Relaxed structures from a DFT study of Sn on Zn's site next to a vacancy of Zn in ZnO (P63mc)

They can include metastable forms, forms that only their symmetry keeps from distorting, and reference structures, such as a clean host or a free molecule. Many lattices were held, and may come from another functional. Learned potentials proposed many of the starting structures, and made any amorphous part.

A supercell with the defect (70 O, 1 Sn and 68 Zn atoms), relaxed in r2SCAN:
139
Lattice="0 11.2078 -5.2115 8.0885 -8.4059 -5.2115 -8.0885 -8.4059 -5.2115" pbc="T T T"
O -0.006 -9.341 -13.665
O 0.005 -3.742 -13.661
Zn 0.026 -7.46 -13.099
Zn 1.614 -4.703 -13.092
Zn -1.608 -4.678 -13.005
Zn 0.008 -1.871 -13.002
Zn 3.219 -1.872 -13.013
Zn -3.236 -1.833 -13.035
O -0.001 -13.048 -11.056
O -1.623 -10.268 -11.062
O 1.607 -10.26 -11.061
O -3.219 -7.475 -11.051
O 0.02 -7.473 -11.126
O 1.618 -4.697 -11.116
O 4.827 0.922 -11.053
O -1.583 -4.691 -11.036
O -3.17 -1.9 -11.041
O 0.035 -1.886 -11.032
O 3.221 -1.875 -11.046
O -1.543 0.906 -11.03
O 1.642 0.922 -11.046
O -4.738 0.87 -10.873
Sn -6.41 1.835 -10.939
Zn -4.809 -1.038 -10.462
Zn -3.122 1.887 -10.472
Zn -0.067 -14.874 -10.4
Zn -1.637 -12.117 -10.408
Zn 1.609 -12.111 -10.413
Zn -0.019 -9.331 -10.421
Zn -1.596 -6.568 -10.416
Zn 1.62 -6.552 -10.442
Zn -3.204 -3.762 -10.425
Zn 0.027 -3.749 -10.403
Zn 3.212 -3.742 -10.432
Zn -1.575 -0.952 -10.392
Zn 1.623 -0.929 -10.377
Zn 4.825 -0.944 -10.406
Zn 0.047 1.864 -10.388
Zn 3.222 1.872 -10.378
Zn 6.382 1.895 -10.408
O -6.494 1.88 -8.774
O 0.026 -9.343 -8.454
O 3.212 -9.322 -8.482
O 1.615 -6.538 -8.474
O 4.818 -6.529 -8.48
O -6.479 -3.73 -8.454
O 3.224 -3.716 -8.456
O 6.447 -3.71 -8.463
O -4.856 -0.959 -8.465
O -3.212 1.874 -8.47
O 6.473 1.863 -8.456
O -1.621 4.651 -8.458
O -1.584 -12.156 -8.441
O 1.621 -12.147 -8.444
O -3.099 -9.254 -8.444
O -4.823 -6.482 -8.442
O -1.581 -6.496 -8.445
O -3.218 -3.719 -8.446
O 0.025 -3.699 -8.422
O -1.58 -0.949 -8.402
O 1.63 -0.925 -8.401
O 4.831 -0.931 -8.437
O 0.035 1.839 -8.402
O 3.223 1.861 -8.402
O 1.6 4.636 -8.439
O 4.886 4.646 -8.442
O -4.855 4.665 -8.447
Zn -4.864 0.939 -7.964
Zn -1.641 -10.28 -7.815
Zn 1.614 -10.278 -7.814
Zn 4.784 -10.281 -7.821
Zn -3.214 -7.477 -7.834
Zn -0.003 -7.489 -7.821
Zn 3.219 -7.47 -7.811
Zn 1.627 -4.68 -7.817
Zn 4.836 -4.659 -7.835
Zn -4.841 -4.619 -7.819
Zn -1.597 -4.646 -7.823
Zn -6.472 -1.865 -7.817
Zn -3.229 -1.854 -7.823
Zn 6.448 -1.853 -7.806
Zn -1.613 0.933 -7.824
Zn 4.854 0.931 -7.799
Zn -3.234 3.725 -7.827
Zn -0.005 3.722 -7.82
Zn 3.246 3.759 -7.827
Zn -1.654 6.505 -7.823
Zn 1.641 6.539 -7.832
Zn 0.042 -1.852 -7.717
Zn 3.231 -1.869 -7.744
Zn 1.637 0.911 -7.702
O -4.88 0.945 -5.964
O 6.477 -7.472 -5.853
O 1.63 -4.678 -5.855
O 4.866 -4.665 -5.868
O -3.257 3.731 -5.852
O -0.076 9.285 -5.853
O 0.018 -7.482 -5.835
O 3.249 -7.48 -5.834
O -6.459 -7.376 -5.849
O -3.229 -7.449 -5.836
O -1.615 -4.654 -5.837
O -4.856 -4.628 -5.842
O 3.215 -1.854 -5.773
O -3.239 -1.848 -5.844
O -1.634 0.943 -5.842
O -0.009 3.735 -5.84
O 3.245 3.74 -5.84
O -1.655 6.523 -5.847
O 1.605 6.531 -5.837
O 0.063 -1.837 -5.701
O 1.627 0.875 -5.693
Zn -4.868 -0.901 -5.25
Zn -4.776 -6.457 -5.19
Zn -1.588 -6.529 -5.227
Zn 1.633 -6.529 -5.198
Zn 4.845 -6.507 -5.197
Zn 0.027 -3.762 -5.216
Zn -3.224 -3.708 -5.215
Zn -1.625 -0.919 -5.227
Zn -3.279 1.856 -5.248
Zn -0.018 1.869 -5.224
Zn 3.276 1.875 -5.217
Zn -1.642 4.647 -5.219
Zn 1.619 4.654 -5.222
Zn -0.031 7.367 -5.194
Zn 3.249 -3.726 -5.139
Zn 4.847 -0.945 -5.119
Zn 1.697 -0.975 -4.91
O 3.236 -3.9 -3.255
O -0.031 -3.786 -3.232
O -3.253 -3.741 -3.236
O -1.704 -0.913 -3.241
O -0.066 1.93 -3.24
O 1.481 -0.851 -2.763
Zn -0.154 -1.938 -2.722
Zn 1.603 1.109 -2.718
Zn -1.66 0.956 -2.62
Zn -0.029 3.796 -2.604
